Orthorhombic Cd2HfO4 from first principles

This crystal was built from Zn2SnO4 (Cmmm; itself a constructed crystal) by replacing Sn by Hf, then replacing Zn by Cd.

Structure relaxed by r2SCAN in our DFT code. Also run on that structure: the hybrid HSE06 (VASP). Relaxed separately: PBEsol (our DFT code).

Computing times, on virtual CPUs of a shared AMD EPYC server
Method | k-points | One run
r2SCAN (our DFT code) | 5×5×7 | 31 s on 1 CPU
PBEsol (our DFT code) | 5×5×7 | 20 s on 1 CPU
HSE06 (VASP) | 3×3×4 | not given
DD-RSH-CAM (our DFT code) | 3×3×4 | 36 s on 1 CPU
One run is the wall time to compute the 7-atom cell from scratch, at fixed geometry with those k-points, plus any analysis of its bands, orbitals and charges, which differs between methods. One run of DD-RSH-CAM (our DFT code) leaves out the run for its permittivity.

A machine-learned potential finds that this structure, once disturbed, distorts and gains at least 35 meV per atom.

The crystal is orthorhombic (Cmmm). Its primitive cell in JSON:
{"lattice_angstrom": [[2.8823, -5.0742, 0.0], [2.8823, 5.0742, 0.0], [0.0, 0.0, 3.2946]], "species": ["O", "O", "O", "O", "Cd", "Cd", "Hf"], "fractional": [[0.2616, 0.2616, 0.0], [0.7384, 0.7384, 0.0], [0.6995, 0.3005, 0.5], [0.3005, 0.6995, 0.5], [0.8344, 0.1656, 0.0], [0.1656, 0.8344, 0.0], [0.5, 0.5, 0.5]]}

Property | r2SCAN | HSE06 | PBEsol
Band gap (eV) | 1.84 | 2.91 | 1.32
Formation energy (eV/atom) | −2.229 | n/a | −2.026
Volume per atom (Å³) | 13.77 | n/a | 13.62
Harmonic-mean electron mass (m_e) | 0.276 | n/a | 0.238
Long-wavelength refractive index | 2.16 | n/a | 2.30

In r2SCAN the gap is indirect; the valence edge is mainly O p; the conduction edge is mainly Cd s and O s. The hybrid DD-RSH-CAM in our DFT code disagrees on the band gap, giving 3.88 eV.

At 0 K, r2SCAN finds it unstable, with imaginary vibration at the zone centre (down to 70i cm⁻¹).